Relaxed structures from a DFT study of these cases:
- W on Ga's site near the interface of amorphous Al2O3 on amorphous InGa3Zn2O8
- W on Ga's site with added H near the interface of amorphous Al2O3 on amorphous InGa3Zn2O8

They can include metastable forms and reference structures, such as a clean host or a free molecule. Learned potentials proposed many of the starting structures, and made any amorphous part.

A periodic cell (Al52Ga29In10O158WZn20, charge +3), relaxed in HSE06:
270
Lattice="11 0 0 0 11 0 0 0 25.3497" pbc="T T T"
Ga 8.375 3.889 0.237
O 7.896 9.354 0.222
O 0.335 9.907 0.271
In 2.591 3.892 0.383
Zn 7.575 0.321 0.591
O 5.652 7.148 0.65
Zn 3.662 0.661 0.684
Ga 9.639 9.082 0.89
Ga 5.583 5.213 0.963
O 8.99 5.461 1.038
Ga 3.478 7.313 1.013
O 3.728 5.446 1.14
O 5.883 3.195 1.198
In 0.013 6.186 1.185
O 1.557 7.711 1.191
O 9.088 2.777 1.527
Zn 0.028 2.897 1.635
O 3.048 2.301 1.651
O 3.339 10.073 1.709
O 0.447 1.009 1.758
Zn 1.49 9.678 1.892
O 6.353 0.378 2.104
O 9.062 10.535 2.088
O 0.78 4.522 2.311
O 9.895 7.768 2.274
Ga 6.055 2.085 2.622
Zn 8.336 6.34 2.678
O 5.994 5.478 2.822
O 3.99 7.782 2.778
Ga 10.349 0.371 3.105
O 7.29 7.928 3.112
Zn 8.803 3.419 3.266
In 7.353 9.966 3.291
Ga 2.811 1.993 3.42
Ga 5.652 7.24 3.378
Ga 3.876 9.854 3.429
O 0.409 9.821 3.573
O 4.644 2.518 3.855
Zn 4.733 4.534 3.892
Ga 10.707 8.088 3.907
O 7.257 2.404 3.999
O 0.982 6.77 3.958
O 2.876 0.333 4.099
Ga 1.252 4.86 4.051
O 8.795 5.093 4.128
O 9.92 1.774 4.266
O 5.507 9.822 4.269
Zn 2.841 7.166 4.364
O 1.721 2.959 4.499
O 3.101 5.213 4.698
O 8.535 10.595 4.914
O 3.116 8.933 5.034
Zn 1.676 10.251 5.12
O 5.2 7.224 5.228
Ga 8.182 1.383 5.288
O 9.9 7.968 5.523
Ga 5.412 2.372 5.583
Zn 10.741 2.806 5.723
O 5.853 4.212 5.676
O 0.448 4.662 5.765
In 7.836 4.754 5.91
Ga 4.95 8.991 5.852
O 6.516 1.063 6.207
Zn 4.789 5.816 6.449
Zn 10.611 6.301 6.421
O 8.695 2.764 6.52
In 2.382 3.862 6.462
In 8.777 9.348 6.568
O 0.499 10.277 6.587
O 3.939 2.424 6.708
O 6.752 8.993 7.031
O 4.46 10.225 7.14
O 8.943 5.775 7.225
O 0.938 2.431 7.327
O 1.075 7.109 7.423
Zn 1.451 0.529 7.669
O 3.466 5.119 7.739
Ga 0.593 8.802 7.735
Ga 6.256 10.753 7.699
O 6.043 6.009 7.891
O 8.361 0.089 8.013
Ga 4.281 1.898 8.42
O 9.809 8.869 8.41
In 7.892 2.246 8.501
Zn 2.573 6.691 8.531
O 5.99 1.353 8.77
O 4.025 7.915 8.758
O 3.041 0.662 8.873
In 6.091 7.844 8.881
O 1.753 9.509 8.93
Ga 3.693 9.726 8.87
Ga 0.242 2.656 9.033
Ga 5.307 4.772 9.047
Zn 8.85 5.071 8.955
O 7.077 4.065 9.32
O 0.051 0.793 9.372
O 9.578 3.227 9.433
O 5.69 9.912 9.448
O 4.274 3.289 9.634
Ga 9.432 10.804 9.561
O 1.435 3.809 9.855
Ga 9.333 7.847 9.946
O 10.113 6.212 10.024
O 7.635 7.212 10.103
Zn 1.653 0.034 10.294
O 8.193 1 10.479
Zn 6.277 0.337 10.644
O 5.244 5.844 10.635
O 2.13 6.695 10.704
Ga 2.893 3.181 10.833
O 9.666 9.435 10.868
Zn 7.175 5.48 10.996
In 0.468 5.221 11.125
O 2.993 9.807 11.114
O 2.408 1.554 11.483
Ga 3.719 6.093 11.567
In 9.12 2.433 11.663
Ga 2.188 8.332 11.76
O 10.845 3.409 12.104
O 8.169 4.353 12.115
O 10.606 0.553 12.218
O 5.399 0.994 12.25
O 3.251 4.401 12.178
O 5.818 9.093 12.192
Zn 3.736 0.067 12.425
Ga 10.175 9.761 12.651
Ga 1.149 1.297 12.842
O 3.49 7.447 12.819
O 0.623 8.414 12.828
O 8.365 8.534 13.114
O 0.488 5.613 13.172
O 8.236 1.806 13.618
W 6.725 8.928 13.626
O 2.131 10.897 13.569
Ga 6.335 1.653 13.683
O 6.16 3.538 13.752
Al 0.09 4.001 13.825
Zn 4.313 4.076 13.751
Al 7.834 4.244 13.827
O 1.2 2.611 14.043
Al 0.638 7.078 14.071
O 9.86 10.267 14.438
O 6.674 10.564 14.357
O 9.463 4.006 14.587
Al 3.689 7.485 14.621
O 5.783 7.745 14.725
O 7.477 5.76 14.758
Ga 9.338 0.999 14.927
O 4.28 5.768 14.883
O 2.057 6.783 15.051
O 10.294 7.363 15.138
O 3.486 9.216 15.113
Al 2.17 10.444 15.263
O 5.555 1.575 15.423
O 3.292 3.513 15.454
O 0.788 4.311 15.715
Al 5.862 5.994 15.677
Al 8.762 6.617 15.726
Al 1.484 2.518 15.816
Al 2.487 5.163 15.758
Al 10.081 9.072 15.754
O 10.554 1.966 16.003
O 2.353 1 16.058
O 8.399 8.407 16.094
O 0.758 9.637 16.071
Al 6.429 0.277 16.243
O 8.21 0.396 16.272
Al 4.762 2.931 16.319
Al 9.91 3.694 16.378
O 5.838 4.354 16.565
O 5.8 9.701 16.696
Al 4.136 9.181 16.789
O 8.213 3.011 16.945
O 9.088 5.309 16.887
O 4.16 7.471 16.979
Al 6.938 8.415 17.047
O 6.851 6.613 17.115
Al 7.43 4.539 17.338
O 2.614 5.291 17.507
O 2.978 10.184 17.533
Al 8.183 1.453 17.703
O 1.619 2.637 17.739
O 4.278 2.153 17.776
Al 1.215 9.626 17.832
Al 2.764 1.05 17.919
O 6.533 0.929 18.008
Al 2.964 6.906 18.147
O 10.438 3.561 18.2
O 1.564 7.957 18.247
O 10.395 9.178 18.311
Al 1.326 4.366 18.395
O 1.058 0.275 18.563
Al 0.078 1.882 18.552
O 0.29 5.782 18.627
O 9.515 0.952 18.68
O 7.12 8.555 18.734
Al 9.641 5.114 18.973
Al 10.911 7.491 19.031
O 7.635 4.87 19.056
Al 7.431 6.801 19.09
O 9.165 6.886 19.125
Al 5.233 1.588 19.206
Al 9.612 10.327 19.453
O 4.765 9.251 19.631
O 3.506 0.875 19.651
O 3.591 6.722 19.768
Al 6.47 9.793 19.877
O 2.039 4.245 20.078
O 0.647 1.939 20.246
O 6.146 2.874 20.157
O 6.086 6.423 20.166
O 8.139 10.243 20.344
Al 1.135 0.191 20.487
O 5.876 0.434 20.483
Al 6.242 4.651 20.576
Al 4.949 7.748 20.65
O 2.174 9.715 20.563
Al 3.838 10.404 20.643
O 9.933 4.728 20.68
O 0.3 7.489 20.756
Al 3.071 5.472 20.863
O 10.601 10.387 20.855
Al 1.482 3.029 21.267
O 4.505 4.569 21.384
O 6.431 8.75 21.418
Al 6.762 1.702 21.528
Al 0.193 5.809 21.581
Al 1.828 8.16 21.572
O 8.427 2.373 21.929
O 3.704 8.223 21.886
O 7.331 4.88 22.029
O 1.947 6.254 21.955
Al 7.818 9.666 22.006
Al 9.001 4.22 22.104
O 1.191 0.45 22.274
O 2.851 2.455 22.264
O 0.577 3.996 22.384
O 4.061 10.928 22.424
Al 10.804 10.242 22.645
Al 4.3 3.371 22.662
O 7.142 0.147 22.784
O 5.775 2.442 22.828
O 9.91 5.958 22.833
O 9.274 9.083 22.788
Al 2.661 0.831 23.047
O 0.98 8.872 23.063
O 5.157 6.438 23.272
Al 6.703 5.775 23.431
Al 8.837 1.749 23.547
Al 4.317 7.912 23.492
Al 5.495 10.819 23.5
Al 9.392 7.458 23.552
O 10.138 0.571 23.903
O 9.405 3.584 23.903
O 7.699 7.141 23.977
Al 0.171 3.973 24.056
O 5.528 9.136 24.074
O 4.189 3.502 24.413
O 2.239 0.538 24.692
Al 5.822 2.592 24.748
O 3.016 8.004 24.654
O 7.632 1.96 24.838
O 6.745 4.595 24.803
Al 1.197 8.405 24.795
O 5.221 0.865 24.884
O 1.033 5.167 24.981
O 10.412 7.708 24.973
Al 6.694 8.187 25.036
O 0.686 2.614 25.064
Al 0.547 0.764 25.244

A periodic cell (Al52Ga29In10O158WZn20, charge +2, net moment 1 μB), relaxed in HSE06:
270
Lattice="11 0 0 0 11 0 0 0 25.3497" pbc="T T T"
O 7.888 9.374 0.209
Ga 8.345 3.947 0.281
O 0.303 9.93 0.296
In 2.552 3.903 0.413
Zn 7.576 0.317 0.639
O 5.589 7.194 0.62
Zn 3.634 0.67 0.692
Ga 5.548 5.247 0.937
Ga 9.604 9.101 0.932
Ga 3.459 7.344 0.995
O 3.696 5.472 1.131
O 8.98 5.508 1.091
O 5.854 3.201 1.187
In 0.01 6.21 1.233
O 1.538 7.742 1.195
O 9.021 2.853 1.599
O 3.01 2.299 1.657
Zn 10.965 2.9 1.692
O 0.384 1.016 1.793
O 3.305 10.114 1.754
Zn 1.456 9.717 1.92
O 6.311 0.345 2.129
O 9.018 10.559 2.121
O 0.787 4.51 2.322
O 9.893 7.794 2.313
Ga 6.072 2.077 2.592
Zn 8.317 6.382 2.742
O 6 5.523 2.765
O 3.969 7.813 2.758
O 7.271 7.998 3.025
Ga 10.291 0.394 3.175
Zn 8.733 3.567 3.332
Ga 5.649 7.292 3.334
Ga 2.833 1.983 3.431
In 7.317 10.008 3.414
Ga 3.878 9.875 3.464
O 0.385 9.841 3.615
O 4.664 2.497 3.819
O 7.282 2.386 3.95
Zn 4.789 4.529 3.857
O 0.969 6.74 3.906
Ga 10.718 8.083 3.944
Ga 1.297 4.828 4.062
O 2.865 0.335 4.152
O 9.975 1.866 4.313
O 8.696 5.196 4.263
Zn 2.822 7.15 4.28
O 5.466 9.758 4.355
O 1.8 2.977 4.525
O 3.15 5.231 4.678
O 8.667 10.648 4.905
O 3.035 8.899 5.038
Zn 1.633 10.259 5.143
O 5.242 7.22 5.161
Ga 8.273 1.464 5.267
Ga 5.466 2.364 5.531
O 5.862 4.186 5.586
O 10 7.985 5.599
O 0.537 4.688 5.794
Zn 10.611 2.968 5.895
Ga 4.732 8.855 5.948
O 6.612 1.063 6.106
In 7.755 4.937 6.126
Zn 4.758 5.818 6.327
In 2.444 3.81 6.471
Zn 10.723 6.321 6.513
O 8.68 2.832 6.553
O 4.019 2.386 6.702
In 9.066 9.493 6.652
O 0.597 10.224 6.729
O 4.608 10.37 7.035
O 7.055 9.062 7.151
O 0.938 2.479 7.394
O 9.152 5.689 7.36
O 1.216 7.07 7.503
Ga 6.398 10.766 7.495
O 6.28 5.893 7.577
Zn 1.478 0.618 7.667
O 3.606 5.069 7.725
O 4.244 7.952 7.806
Ga 0.782 8.755 7.898
O 8.669 0.189 7.988
Ga 4.419 1.787 8.39
In 7.941 2.197 8.574
Zn 2.806 6.719 8.552
O 10.011 8.909 8.577
O 6.101 1.157 8.711
In 6.229 7.729 8.686
Ga 3.885 9.686 8.669
O 3.094 0.619 8.796
Ga 5.373 4.73 8.81
Zn 8.956 5.064 9.115
O 2.077 9.294 9.051
Ga 0.34 2.644 9.162
O 7.117 4.051 9.265
O 0.244 0.753 9.491
O 9.641 3.151 9.517
O 4.441 3.216 9.557
O 5.556 9.626 9.58
Ga 9.566 10.795 9.624
O 1.574 3.833 9.866
O 7.758 7.136 9.967
O 5.156 6.1 10.065
O 10.263 6.217 10.142
Ga 9.44 7.83 10.082
Zn 1.917 0.002 10.297
O 8.221 0.879 10.514
O 2.396 6.757 10.696
Ga 3.099 3.243 10.783
Zn 7.083 5.529 11.009
O 9.717 9.439 11.005
Zn 6.38 10.8 10.962
In 0.741 5.293 11.141
O 3.06 9.864 11.335
O 2.523 1.657 11.486
Ga 4.175 6.225 11.636
In 9.134 2.407 11.662
Ga 2.326 8.313 11.812
O 8.134 4.264 12.04
O 10.919 3.405 12.085
O 3.51 4.506 12.067
O 10.59 0.693 12.311
O 5.426 0.906 12.357
O 6.531 9.38 12.513
Zn 3.7 0.151 12.616
O 5.936 6.271 12.554
Ga 1.152 1.536 12.741
Ga 10.436 9.871 12.659
O 3.594 7.504 12.913
O 8.571 7.507 12.892
O 0.735 8.45 12.87
O 0.592 5.638 13.184
W 6.893 7.816 13.216
O 1.973 0.048 13.576
O 8.195 1.71 13.58
Ga 6.334 1.769 13.652
O 6.176 3.593 13.815
Al 0.089 4.051 13.798
Zn 4.337 4.201 13.755
Al 7.826 4.348 13.752
O 1.267 2.742 14.049
Al 0.678 7.109 14.093
O 9.71 10.16 14.353
O 9.449 4.065 14.527
Al 3.732 7.536 14.73
O 7.47 5.813 14.759
Ga 9.308 0.948 14.86
O 4.206 5.753 14.993
O 5.759 7.712 14.985
O 2.063 6.832 15.11
O 3.364 9.296 15.113
O 10.337 7.363 15.17
Al 2.045 10.512 15.228
O 5.539 1.526 15.368
O 3.263 3.517 15.486
Al 5.828 5.952 15.693
Al 8.8 6.623 15.714
Al 10.007 9.052 15.734
Al 1.494 2.563 15.816
O 0.75 4.337 15.777
Al 2.484 5.197 15.784
O 10.503 1.964 15.916
O 2.31 1.021 16.081
O 8.381 8.35 16.129
O 0.643 9.729 16.078
O 8.092 0.408 16.188
Al 4.733 2.909 16.285
Al 9.902 3.715 16.341
Al 6.333 0.413 16.449
O 5.705 9.829 16.549
O 5.823 4.298 16.553
Al 6.719 8.356 16.759
Al 4.051 9.295 16.761
O 8.209 3.037 16.883
O 9.076 5.318 16.877
O 4.097 7.588 17
O 6.795 6.522 17.146
Al 7.41 4.556 17.328
O 2.581 5.338 17.537
Al 8.235 1.489 17.634
O 2.912 10.224 17.602
O 4.297 2.067 17.731
O 1.602 2.664 17.761
Al 1.145 9.666 17.84
Al 2.72 1.065 17.941
O 6.588 1.036 18.084
Al 2.911 6.972 18.149
O 10.404 3.572 18.195
O 1.493 7.992 18.241
O 10.359 9.208 18.341
Al 1.272 4.41 18.392
O 6.936 8.596 18.513
O 1.012 0.311 18.601
Al 0.065 1.922 18.589
O 0.222 5.812 18.641
O 9.51 0.969 18.65
Al 9.569 5.143 18.98
Al 7.342 6.879 18.963
Al 10.841 7.521 19.034
O 7.617 4.846 19.053
O 9.082 6.926 19.113
Al 5.199 1.628 19.247
Al 9.582 10.356 19.449
O 4.69 9.286 19.627
O 3.463 0.942 19.683
O 3.532 6.761 19.769
Al 6.418 9.775 19.789
O 1.987 4.28 20.087
O 6.041 6.445 20.098
O 6.093 2.901 20.195
O 0.602 1.976 20.283
O 8.088 10.192 20.271
Al 1.085 0.226 20.519
O 5.844 0.435 20.466
Al 6.233 4.693 20.552
Al 4.901 7.769 20.62
O 2.127 9.756 20.59
Al 3.798 10.446 20.65
O 9.894 4.76 20.688
O 0.25 7.525 20.759
Al 3.029 5.504 20.864
O 10.532 10.453 20.88
Al 1.444 3.072 21.29
O 6.398 8.733 21.348
O 4.468 4.606 21.384
Al 6.729 1.711 21.544
Al 0.145 5.846 21.584
Al 1.784 8.191 21.58
O 3.668 8.238 21.884
O 8.393 2.4 21.959
O 7.296 4.914 22.028
O 1.899 6.283 21.958
Al 7.765 9.665 21.954
Al 8.969 4.257 22.119
O 1.147 0.479 22.302
O 2.813 2.495 22.286
O 0.521 4.021 22.41
O 4.019 10.961 22.431
O 7.089 0.149 22.739
Al 4.274 3.41 22.672
Al 10.749 10.275 22.666
O 5.741 2.457 22.844
O 9.866 5.994 22.841
O 9.218 9.11 22.777
Al 2.621 0.866 23.066
O 0.925 8.898 23.074
O 5.117 6.447 23.276
Al 6.673 5.805 23.431
Al 4.287 7.928 23.487
Al 5.461 10.84 23.492
Al 8.815 1.792 23.581
Al 9.356 7.497 23.567
O 10.1 0.596 23.929
O 9.362 3.623 23.939
O 7.663 7.169 23.983
O 5.508 9.154 24.046
Al 0.133 3.998 24.088
O 4.162 3.525 24.428
O 2.98 8.042 24.644
O 2.199 0.569 24.711
Al 5.789 2.588 24.759
O 6.731 4.64 24.817
Al 1.155 8.433 24.808
O 5.181 0.869 24.886
O 7.602 1.951 24.863
O 1.002 5.192 25.004
O 10.376 7.733 24.993
Al 6.667 8.226 25.038
O 0.631 2.636 25.101
Al 0.508 0.786 25.279

A periodic cell (Al52Ga29In10O158WZn20, charge +2, net moment 1 μB), relaxed in HSE06:
270
Lattice="11 0 0 0 11 0 0 0 25.3497" pbc="T T T"
Ga 8.367 3.913 0.207
O 7.862 9.38 0.205
O 0.278 9.914 0.264
In 2.533 3.914 0.41
Zn 7.522 0.32 0.668
Zn 3.595 0.688 0.666
O 5.597 7.212 0.661
Ga 5.545 5.257 0.944
Ga 9.585 9.098 0.895
Ga 3.457 7.353 0.976
O 3.69 5.482 1.125
O 8.961 5.473 1.105
O 5.805 3.207 1.2
In 10.985 6.199 1.199
O 1.526 7.73 1.162
O 9.004 2.834 1.576
Zn 10.95 2.89 1.644
O 0.369 1.002 1.733
O 2.987 2.311 1.663
O 3.296 10.118 1.73
Zn 1.448 9.709 1.866
O 8.989 10.547 2.116
O 6.288 0.372 2.181
O 0.768 4.496 2.312
O 9.873 7.797 2.283
Ga 6.044 2.111 2.611
Zn 8.306 6.408 2.714
O 5.985 5.533 2.783
O 3.947 7.82 2.763
Ga 10.294 0.391 3.104
O 7.258 7.994 3.086
Zn 8.704 3.644 3.243
Ga 5.625 7.3 3.348
Ga 2.822 2.015 3.44
Ga 3.863 9.882 3.438
In 7.299 10.005 3.42
O 0.379 9.845 3.57
O 4.646 2.56 3.851
Zn 4.76 4.59 3.885
O 0.951 6.744 3.874
Ga 10.706 8.091 3.907
O 7.266 2.467 3.953
O 2.883 0.358 4.135
Ga 1.26 4.84 4.051
O 8.721 5.224 4.244
O 9.992 1.833 4.262
Zn 2.794 7.152 4.283
O 5.437 9.75 4.362
O 1.757 2.971 4.55
O 3.107 5.228 4.695
O 8.6 10.676 4.923
O 2.983 8.913 5.026
Zn 1.609 10.312 5.088
Ga 8.297 1.51 5.199
O 5.182 7.214 5.187
Ga 5.476 2.458 5.544
O 5.888 4.273 5.63
O 10.002 8.025 5.569
Zn 10.724 2.91 5.791
O 0.514 4.712 5.789
Ga 4.657 8.857 5.931
O 6.634 1.17 6.129
In 7.818 4.921 6.105
Zn 4.813 5.853 6.448
O 8.761 2.856 6.481
In 2.447 3.89 6.48
Zn 10.686 6.345 6.493
In 9.078 9.543 6.639
O 4.039 2.457 6.726
O 0.593 10.306 6.681
O 4.557 10.379 7.007
O 7.062 9.144 7.164
O 0.981 2.512 7.394
O 9.108 5.761 7.38
O 1.236 7.101 7.405
Ga 6.326 10.814 7.38
Zn 1.51 0.643 7.678
O 3.603 5.097 7.797
O 6.254 5.968 7.751
Ga 0.793 8.79 7.779
O 4.236 7.978 7.865
O 8.773 0.236 8.015
Ga 4.41 1.866 8.414
O 10.039 8.863 8.446
In 8.027 2.204 8.452
Zn 2.76 6.747 8.508
O 6.1 1.154 8.7
In 6.257 7.842 8.704
Ga 3.864 9.72 8.683
O 3.123 0.659 8.826
Ga 5.448 4.745 8.972
O 2.041 9.368 8.962
Ga 0.356 2.708 9.144
O 7.148 3.957 9.131
Zn 8.86 5.095 9.135
O 0.27 0.833 9.52
O 9.659 3.203 9.509
O 4.438 3.23 9.647
O 5.517 9.671 9.615
Ga 9.615 10.889 9.671
O 1.556 3.883 9.91
O 7.791 7.281 9.982
Ga 9.512 7.894 9.967
O 10.215 6.231 10.146
Zn 1.882 10.979 10.291
O 5.264 5.984 10.383
Zn 6.323 0.224 10.541
O 8.242 0.977 10.503
O 2.304 6.802 10.721
Ga 3.037 3.224 10.828
O 9.887 9.483 10.9
In 0.632 5.293 11.212
Zn 7.148 5.931 11.28
O 3.031 9.809 11.296
O 2.465 1.625 11.503
In 9.12 2.52 11.639
Ga 3.918 6.222 11.592
Ga 2.244 8.347 11.944
O 5.443 0.955 12.14
O 10.861 3.47 12.134
O 3.404 4.499 12.124
O 8.122 4.458 12.072
Zn 3.747 0.148 12.5
O 10.503 0.619 12.457
O 6.25 7.237 12.512
Ga 1.131 1.369 12.809
Ga 10.207 9.732 12.782
O 3.557 7.45 12.955
O 0.687 8.427 12.991
O 8.71 8.418 13.017
O 0.533 5.657 13.266
Ga 6.319 1.798 13.485
O 8.192 1.859 13.572
W 7.048 8.336 13.647
O 2.11 10.977 13.569
O 6.141 3.626 13.711
Zn 4.27 4.144 13.784
Al 7.857 4.276 13.797
Al 0.11 4.032 13.88
O 1.252 2.663 14.036
O 6.595 10.095 14.064
Al 0.653 7.1 14.235
O 9.459 3.995 14.605
O 9.818 10.204 14.588
O 7.521 5.758 14.772
Al 3.743 7.507 14.801
Ga 9.335 0.973 14.853
O 4.284 5.752 14.977
O 5.545 1.444 15.196
O 2.095 6.792 15.169
O 5.853 7.705 15.15
O 3.479 9.271 15.153
Al 2.141 10.464 15.23
O 10.331 7.331 15.355
O 3.325 3.477 15.465
Al 6.419 10.956 15.601
O 0.825 4.304 15.744
Al 5.903 5.887 15.698
Al 1.489 2.52 15.812
Al 2.521 5.143 15.806
Al 8.774 6.575 15.832
O 10.528 1.949 15.952
Al 10.054 9.058 15.999
O 8.028 0.417 16.111
O 2.348 0.998 16.062
O 8.298 8.343 16.075
O 0.797 9.625 16.058
Al 4.806 2.786 16.225
Al 9.819 3.599 16.416
O 5.861 4.219 16.513
O 5.745 9.8 16.677
Al 4.107 9.279 16.847
O 9.04 5.208 16.937
Al 6.69 8.287 16.862
O 8.136 2.908 17.037
O 4.101 7.56 17.026
O 6.829 6.448 17.194
Al 7.378 4.46 17.418
O 2.612 5.291 17.553
O 2.944 10.226 17.613
Al 8.012 1.282 17.662
O 4.381 2.014 17.702
O 1.623 2.619 17.747
Al 1.224 9.645 17.801
Al 2.765 1.06 17.921
O 10.288 9.164 18.087
O 10.42 3.522 18.201
Al 2.911 6.933 18.158
O 1.497 7.975 18.255
O 6.58 0.635 18.409
Al 1.291 4.352 18.389
O 9.478 0.884 18.53
Al 0.028 1.85 18.536
O 0.996 0.256 18.567
O 0.235 5.759 18.596
O 6.987 8.548 18.574
Al 9.585 5.091 18.981
Al 7.372 6.844 19.025
Al 10.866 7.458 18.982
O 7.609 4.837 19.121
O 9.119 6.893 19.081
Al 5.203 1.559 19.252
Al 9.581 10.305 19.351
O 4.733 9.363 19.56
Al 6.45 10.006 19.587
O 3.458 0.949 19.67
O 3.556 6.77 19.764
O 1.998 4.269 20.084
O 6.048 6.454 20.137
O 0.592 1.939 20.236
O 6.068 2.909 20.152
O 8.107 10.239 20.25
Al 1.104 0.191 20.47
Al 6.217 4.699 20.57
Al 4.963 7.854 20.573
O 2.184 9.758 20.579
O 5.742 0.461 20.673
O 9.895 4.725 20.688
O 0.283 7.503 20.698
Al 3.86 10.475 20.676
O 10.577 10.332 20.762
Al 3.047 5.51 20.859
Al 1.42 3.048 21.259
O 6.371 8.793 21.341
O 4.465 4.595 21.405
Al 6.675 1.799 21.506
Al 1.816 8.181 21.536
Al 0.156 5.834 21.57
O 3.701 8.24 21.847
O 8.349 2.378 21.948
O 1.911 6.287 21.946
Al 7.748 9.665 21.891
O 7.282 4.892 22.041
Al 8.959 4.225 22.137
O 1.101 0.449 22.261
O 2.786 2.461 22.264
O 0.536 4.019 22.392
O 3.984 10.936 22.488
Al 10.735 10.214 22.585
Al 4.231 3.386 22.675
O 9.204 9.083 22.707
O 7.209 0.167 22.834
O 9.874 6.028 22.789
O 5.714 2.451 22.856
Al 2.569 0.837 23.047
O 0.921 8.866 23.031
O 5.108 6.446 23.347
Al 6.66 5.788 23.442
Al 8.579 1.464 23.471
Al 9.34 7.493 23.531
Al 4.29 7.944 23.459
Al 5.468 10.856 23.493
O 10.043 0.513 23.864
O 9.337 3.713 23.917
O 7.66 7.151 23.989
O 5.511 9.165 24.038
Al 0.101 3.975 24.06
O 4.122 3.5 24.428
O 2.98 8.057 24.624
O 2.157 0.555 24.694
Al 5.767 2.604 24.775
O 6.701 4.618 24.826
Al 1.143 8.418 24.77
O 5.191 0.867 24.908
O 7.585 1.949 24.865
O 0.981 5.164 24.992
O 10.355 7.726 24.965
Al 6.654 8.218 25.022
O 0.587 2.608 25.062
Al 0.453 0.768 25.217
